Relaxed point defects in Rb2CuRhCl6 (P-3m1)

Each is one defect in a periodic cell, named by the atoms that it adds and removes. Nearby atoms may have rearranged, and its site needn't be the most stable one. Unless it was free, the lattice is the bulk crystal's, which may come from another functional.

One interstitial H atom (Cl36Cu6HRb12Rh6, charge +1), loosely relaxed in r2SCAN+rVV10:
61
Lattice="0 0 11.7659 10.3184 5.9573 0 0 11.9147 0" pbc="T T T"
Cu 3.649 5.948 0
Cu 0.074 11.912 0.004
Cu 6.842 11.898 0.003
Rb 10.311 9.898 1.382
Rb 6.976 15.878 1.417
Cl 1.861 6.879 1.538
Rb 3.459 9.949 1.522
Cl 1.701 0.984 1.59
Cl 3.621 4.055 1.597
Cl 8.671 6.933 1.553
Cl 0.043 9.991 1.571
Cl 6.904 9.995 1.584
Cl 5.209 12.883 1.569
Cl 8.561 12.882 1.557
Cl 5.168 6.964 1.688
Rh 0.011 0.015 2.948
Rh 6.886 11.933 2.948
Rh 3.454 5.969 2.98
Cl 1.705 4.861 4.116
Cl -0.001 1.935 4.333
Cl 8.618 5.024 4.301
Cl 1.661 10.949 4.335
Cl 5.223 10.944 4.329
Cl 8.577 10.992 4.329
Cl 6.839 13.886 4.3
Rb 10.207 13.98 4.326
Cl 3.276 7.853 4.385
Rb 6.968 8.05 4.37
Rb 3.443 13.83 4.423
Cl 5.094 5.101 4.551
Cu 2.235 5.86 5.944
H 4.979 5.961 5.882
Cu 6.9 11.88 5.887
Cu 10.284 17.841 5.887
Cl 5.097 6.811 7.214
Rb 3.444 9.983 7.348
Cl 3.29 4.041 7.39
Cl 8.577 12.809 7.438
Cl 1.66 12.86 7.438
Cl 5.231 12.862 7.448
Rb 6.981 15.76 7.404
Cl 8.622 6.859 7.483
Rb 10.192 9.812 7.473
Cl 6.845 9.915 7.486
Cl 0.011 9.952 7.458
Cl 1.708 7.041 7.663
Rh 3.467 5.937 8.799
Rh 0.019 11.879 8.836
Rh 6.892 11.875 8.831
Cl 5.192 4.941 10.074
Cl 0.047 1.909 10.21
Cl 1.883 5.019 10.249
Cl 3.622 7.848 10.18
Cl 1.713 10.916 10.193
Cl 5.214 10.929 10.213
Cl 8.576 10.926 10.215
Cl 6.909 13.813 10.194
Cl 8.683 16.875 10.236
Rb 3.47 13.863 10.276
Rb 6.978 7.937 10.369
Rb -0.001 7.951 10.405

One interstitial H atom (Cl36Cu6HRb12Rh6, charge -1), loosely relaxed in r2SCAN+rVV10:
61
Lattice="0 0 11.7659 10.3184 5.9573 0 0 11.9147 0" pbc="T T T"
Cu 3.362 5.96 0.003
Cu 0.073 11.917 0.001
Cl 6.902 9.741 1.196
Rb 0.003 3.989 1.362
Cl 8.599 12.899 1.36
Cl 1.703 6.998 1.501
Cl 5.079 7.003 1.539
Rb 3.541 10.012 1.483
Cl 1.796 12.945 1.474
Rb 6.905 4.002 1.635
Cl 3.433 4.114 1.632
Cl 8.74 6.966 1.589
Cl 0.076 10.041 1.62
Cl 5.281 12.955 1.582
Rh 7.022 11.843 2.775
Rh 0.139 0.104 2.931
Rh 3.397 6.107 2.928
H 7.144 13.027 3.704
Cl 8.717 10.851 4.051
Cl 0.175 2.052 4.263
Cl 1.756 5.133 4.341
Cl 8.823 5.184 4.349
Cl 5.053 5.26 4.311
Cl 3.371 8.064 4.258
Rb 6.939 8.064 4.305
Cl 5.389 11.003 4.303
Cl 1.829 11.064 4.298
Rb 10.19 13.949 4.339
Rb 3.566 2.108 4.372
Cl 6.806 14.776 4.889
Cu 6.752 12.57 5.418
Cu 3.369 5.967 5.901
Cu 0.073 11.92 5.89
Rb 10.227 9.854 7.231
Cl 8.383 12.693 7.188
Rb 3.391 9.854 7.309
Cl 6.762 9.82 7.402
Cl 1.605 12.787 7.438
Cl 5.081 12.771 7.424
Cl 3.389 3.93 7.485
Cl 1.682 6.835 7.469
Cl 5.013 6.855 7.455
Cl 8.594 6.858 7.498
Cl 10.237 15.833 7.494
Rb 6.829 4 7.724
Rh 6.807 11.782 8.694
Rh 3.364 5.877 8.843
Rh 10.275 17.789 8.847
Cl 8.568 10.86 9.974
Cl 5.164 10.882 10.145
Cl 6.872 13.705 10.102
Cl 1.699 4.896 10.223
Cl 3.371 7.834 10.178
Cl 10.313 7.829 10.18
Rb 6.84 7.888 10.224
Cl 1.665 10.866 10.185
Cl 5.043 4.945 10.274
Rb 3.461 13.829 10.303
Rb 10.272 13.822 10.269
Cl 8.633 16.85 10.318
Cu 6.923 11.715 11.67

One interstitial H atom (Cl36Cu6HRb12Rh6, atomic moments summing to 1 μB), loosely relaxed in r2SCAN+rVV10:
61
Lattice="0 0 11.7659 10.3184 5.9573 0 0 11.9147 0" pbc="T T T"
Cu 0.071 11.919 -0.001
Cu 6.835 11.886 0.002
Cu 3.419 5.999 0.059
Rb 0.041 3.998 1.38
Cl 1.642 6.992 1.36
Rb 6.932 15.892 1.401
Cl 3.574 3.998 1.524
Rb 3.455 9.841 1.549
Cl 0.037 10.006 1.547
Cl 8.69 6.945 1.56
Cl 6.898 9.983 1.581
Cl 1.716 12.901 1.571
Cl 5.193 12.856 1.574
Cl 8.529 12.879 1.555
Cl 5.214 6.9 1.662
Rh 3.453 5.918 2.93
Rh 0.036 11.923 2.933
Rh 6.876 11.922 2.945
Cl 1.697 4.845 4.137
Rb 10.304 13.92 4.242
Cl 0.01 1.917 4.34
Cl 1.704 10.931 4.303
Cl 5.219 10.943 4.346
Cl 8.575 10.978 4.32
Cl 6.861 13.873 4.29
Cl 8.681 16.906 4.282
Cl 3.391 7.791 4.432
Rb 6.936 8.014 4.357
Rb 3.444 13.874 4.391
Cl 5.372 4.968 4.787
H 5.17 5.799 5.872
Cu 2.464 5.93 5.884
Cu 6.917 11.932 5.886
Cu 10.316 17.832 5.882
Rb 3.447 9.95 7.332
Cl 1.66 0.96 7.439
Cl 3.322 4.094 7.38
Cl 5.103 6.914 7.441
Rb 10.233 9.869 7.413
Cl 0.012 9.964 7.446
Cl 8.618 6.884 7.461
Cl 6.855 9.965 7.461
Cl 8.565 12.849 7.456
Cl 5.209 12.894 7.456
Rb 6.972 15.79 7.537
Cl 1.698 7.042 7.619
Rh 3.427 5.966 8.845
Rh 0.004 11.894 8.824
Rh 6.874 11.897 8.833
Cl 0.007 1.918 10.2
Cl 1.774 4.976 10.191
Cl 5.114 4.95 10.156
Cl 3.528 7.87 10.243
Cl 1.698 10.931 10.179
Cl 5.193 10.932 10.204
Cl 8.548 10.923 10.204
Cl 6.882 13.822 10.223
Cl 8.664 16.886 10.224
Rb 3.439 13.897 10.296
Rb 6.897 7.908 10.35
Rb 10.316 13.903 10.368
